Relaxed structures from a DFT study of gaseous ReO2Cl2; name: dichlorodioxorhenium

They can include metastable forms and fragments. An ion may have rearranged or come apart. Learned potentials proposed many of the starting structures.

The neutral form of ReO2Cl2 (2 Cl, 2 O and 1 Re atoms, doublet), relaxed in ωB97X-D3(BJ):
5
pbc="F F F"
Re -0.166 -0.177 -0.04
O 0.273 -1.685 -0.637
O -1.802 0.06 0.265
Cl 0.637 1.455 -1.349
Cl 1.059 0.347 1.761

The cation of ReO2Cl2 (2 Cl, 2 O and 1 Re atoms, charge +1, singlet), relaxed in ωB97X-D3(BJ):
5
pbc="F F F"
Re -0.059 -0.064 -0.013
O 0.242 -1.589 -0.575
O -1.687 0.051 0.246
Cl 0.525 1.374 -1.521
Cl 0.979 0.228 1.863

The anion of ReO2Cl2 (2 Cl, 2 O and 1 Re atoms, charge -1, singlet), relaxed in ωB97X-D3(BJ):
5
pbc="F F F"
Re -0.236 -0.269 -0.016
O 0.276 -1.811 -0.529
O -1.86 0.013 0.418
Cl 0.577 1.418 -1.42
Cl 1.243 0.65 1.547
